Relaxed structures: Mg2Pd5P2

In Mg2Pd5P2, one Pd atom in 20 (14-fold site) was replaced by Li, Ag or Au. All runs used one cell of 36 atoms, in which the atoms and the lattice relaxed.

Mg2Pd5P2 (P4/mmm), relaxed in HISS:
{"group": "P4/mmm", "cell": {"a": 4.071, "c": 8.268}, "sites": [["Mg", "1a", 0, 0, 0], ["Mg", "1b", 0, 0, 0.5], ["P", "2h", 0.5, 0.5, 0.3731], ["Pd", "1c", 0.5, 0.5, 0], ["Pd", "4i", 0, 0.5, 0.2403]]}

Li substituting for Pd (14-fold site) in Mg2Pd5P2 (P4/mmm), 1 in 20, relaxed in r2SCAN:
{"group": "I4/mmm", "cell": {"a": 8.13, "c": 16.682}, "sites": [["Li", "2a", 0, 0, 0], ["Mg", "8f", 0.25, 0.25, 0.25], ["Mg", "8h", 0.2432, 0.2432, 0.5], ["P", "4e", 0, 0, 0.1836], ["P", "4e", 0, 0, 0.3108], ["P", "8g", 0, 0.5, 0.1871], ["Pd", "2b", 0, 0, 0.5], ["Pd", "4c", 0, 0.5, 0], ["Pd", "16n", 0, 0.2499, 0.3806], ["Pd", "16n", 0, 0.2499, 0.1162]]}

Li substituting for Pd (14-fold site) in Mg2Pd5P2 (P4/mmm), 1 in 20, relaxed in PBEsol:
{"group": "I4/mmm", "cell": {"a": 8.113, "c": 16.511}, "sites": [["Li", "2b", 0, 0, 0.5], ["Mg", "8f", 0.25, 0.25, 0.25], ["Mg", "8h", 0.2439, 0.2439, 0], ["P", "4e", 0, 0, 0.1878], ["P", "4e", 0, 0, 0.3169], ["P", "8g", 0, 0.5, 0.1861], ["Pd", "2a", 0, 0, 0], ["Pd", "4c", 0, 0.5, 0], ["Pd", "16n", 0, 0.2499, 0.1191], ["Pd", "16n", 0, 0.25, 0.3835]]}

Li substituting for Pd (14-fold site) in Mg2Pd5P2 (P4/mmm), 1 in 20, relaxed in HSE06:
{"group": "I4/mmm", "cell": {"a": 8.173, "c": 16.502}, "sites": [["Li", "2b", 0, 0, 0.5], ["Mg", "8f", 0.25, 0.25, 0.25], ["Mg", "8h", 0.2424, 0.2424, 0], ["P", "4e", 0, 0, 0.1884], ["P", "4e", 0, 0, 0.3163], ["P", "8g", 0, 0.5, 0.1866], ["Pd", "2a", 0, 0, 0], ["Pd", "4c", 0, 0.5, 0], ["Pd", "16n", 0, 0.2495, 0.3826], ["Pd", "16n", 0, 0.25, 0.1204]]}

Li substituting for Pd (14-fold site) in Mg2Pd5P2 (P4/mmm), 1 in 20, relaxed in HISS:
{"group": "I4/mmm", "cell": {"a": 8.3, "c": 15.993}, "sites": [["Li", "2b", 0, 0, 0.5], ["Mg", "8f", 0.25, 0.25, 0.25], ["Mg", "8h", 0.2424, 0.2424, 0], ["P", "4e", 0, 0, 0.1861], ["P", "4e", 0, 0, 0.3181], ["P", "8g", 0, 0.5, 0.1845], ["Pd", "2a", 0, 0, 0], ["Pd", "4c", 0, 0.5, 0], ["Pd", "16n", 0, 0.249, 0.3827], ["Pd", "16n", 0, 0.2503, 0.1205]]}

Ag substituting for Pd (14-fold site) in Mg2Pd5P2 (P4/mmm), 1 in 20, relaxed in r2SCAN:
{"group": "I4/mmm", "cell": {"a": 8.108, "c": 16.847}, "sites": [["Ag", "2b", 0, 0, 0.5], ["Mg", "8f", 0.25, 0.25, 0.25], ["Mg", "8h", 0.2444, 0.2444, 0], ["P", "4e", 0, 0, 0.1871], ["P", "4e", 0, 0, 0.3124], ["P", "8g", 0, 0.5, 0.1874], ["Pd", "2a", 0, 0, 0], ["Pd", "4c", 0, 0.5, 0], ["Pd", "16n", 0, 0.2502, 0.3818], ["Pd", "16n", 0, 0.2503, 0.1188]]}

Ag substituting for Pd (14-fold site) in Mg2Pd5P2 (P4/mmm), 1 in 20, relaxed in PBEsol:
{"group": "I4/mmm", "cell": {"a": 8.088, "c": 16.671}, "sites": [["Ag", "2b", 0, 0, 0.5], ["Mg", "8f", 0.25, 0.25, 0.25], ["Mg", "8h", 0.2452, 0.2452, 0], ["P", "4e", 0, 0, 0.1858], ["P", "4e", 0, 0, 0.313], ["P", "8g", 0, 0.5, 0.1864], ["Pd", "2a", 0, 0, 0], ["Pd", "4c", 0, 0.5, 0], ["Pd", "16n", 0, 0.2501, 0.3817], ["Pd", "16n", 0, 0.2504, 0.1186]]}

Ag substituting for Pd (14-fold site) in Mg2Pd5P2 (P4/mmm), 1 in 20, relaxed in HSE06:
{"group": "I4/mmm", "cell": {"a": 8.136, "c": 16.718}, "sites": [["Ag", "2b", 0, 0, 0.5], ["Mg", "8f", 0.25, 0.25, 0.25], ["Mg", "8h", 0.2437, 0.2437, 0], ["P", "4e", 0, 0, 0.1867], ["P", "4e", 0, 0, 0.3124], ["P", "8g", 0, 0.5, 0.1872], ["Pd", "2a", 0, 0, 0], ["Pd", "4c", 0, 0.5, 0], ["Pd", "16n", 0, 0.2501, 0.3806], ["Pd", "16n", 0, 0.2503, 0.1199]]}

Ag substituting for Pd (14-fold site) in Mg2Pd5P2 (P4/mmm), 1 in 20, relaxed in HISS:
{"group": "I4/mmm", "cell": {"a": 8.141, "c": 16.632}, "sites": [["Ag", "2b", 0, 0, 0.5], ["Mg", "8f", 0.25, 0.25, 0.25], ["Mg", "8h", 0.2434, 0.2434, 0], ["P", "4e", 0, 0, 0.1867], ["P", "4e", 0, 0, 0.3123], ["P", "8g", 0, 0.5, 0.1872], ["Pd", "2a", 0, 0, 0], ["Pd", "4c", 0, 0.5, 0], ["Pd", "16n", 0, 0.2501, 0.3803], ["Pd", "16n", 0, 0.2504, 0.1203]]}

Au substituting for Pd (14-fold site) in Mg2Pd5P2 (P4/mmm), 1 in 20, relaxed in r2SCAN:
{"group": "I4/mmm", "cell": {"a": 8.096, "c": 16.893}, "sites": [["Au", "2a", 0, 0, 0], ["Mg", "8f", 0.25, 0.25, 0.25], ["Mg", "8h", 0.2466, 0.2466, 0.5], ["P", "4e", 0, 0, 0.1895], ["P", "4e", 0, 0, 0.3142], ["P", "8g", 0, 0.5, 0.1874], ["Pd", "2b", 0, 0, 0.5], ["Pd", "4c", 0, 0.5, 0], ["Pd", "16n", 0, 0.2499, 0.1189], ["Pd", "16n", 0, 0.2506, 0.3817]]}

Au substituting for Pd (14-fold site) in Mg2Pd5P2 (P4/mmm), 1 in 20, relaxed in PBEsol:
{"group": "I4/mmm", "cell": {"a": 8.075, "c": 16.722}, "sites": [["Au", "2b", 0, 0, 0.5], ["Mg", "8f", 0.25, 0.25, 0.25], ["Mg", "8h", 0.2466, 0.2466, 0], ["P", "4e", 0, 0, 0.185], ["P", "4e", 0, 0, 0.3116], ["P", "8g", 0, 0.5, 0.1864], ["Pd", "2a", 0, 0, 0], ["Pd", "4c", 0, 0.5, 0], ["Pd", "16n", 0, 0.2499, 0.3813], ["Pd", "16n", 0, 0.2506, 0.1183]]}

Au substituting for Pd (14-fold site) in Mg2Pd5P2 (P4/mmm), 1 in 20, relaxed in HSE06:
{"group": "I4/mmm", "cell": {"a": 8.122, "c": 16.757}, "sites": [["Au", "2b", 0, 0, 0.5], ["Mg", "8f", 0.25, 0.25, 0.25], ["Mg", "8h", 0.2458, 0.2458, 0], ["P", "4e", 0, 0, 0.1858], ["P", "4e", 0, 0, 0.311], ["P", "8g", 0, 0.5, 0.1871], ["Pd", "2a", 0, 0, 0], ["Pd", "4c", 0, 0.5, 0], ["Pd", "16n", 0, 0.2499, 0.3804], ["Pd", "16n", 0, 0.2505, 0.1196]]}

Au substituting for Pd (14-fold site) in Mg2Pd5P2 (P4/mmm), 1 in 20, relaxed in HISS:
{"group": "I4/mmm", "cell": {"a": 8.124, "c": 16.675}, "sites": [["Au", "2b", 0, 0, 0.5], ["Mg", "8f", 0.25, 0.25, 0.25], ["Mg", "8h", 0.2457, 0.2457, 0], ["P", "4e", 0, 0, 0.1858], ["P", "4e", 0, 0, 0.311], ["P", "8g", 0, 0.5, 0.1871], ["Pd", "2a", 0, 0, 0], ["Pd", "4c", 0, 0.5, 0], ["Pd", "16n", 0, 0.2499, 0.3803], ["Pd", "16n", 0, 0.2505, 0.1199]]}
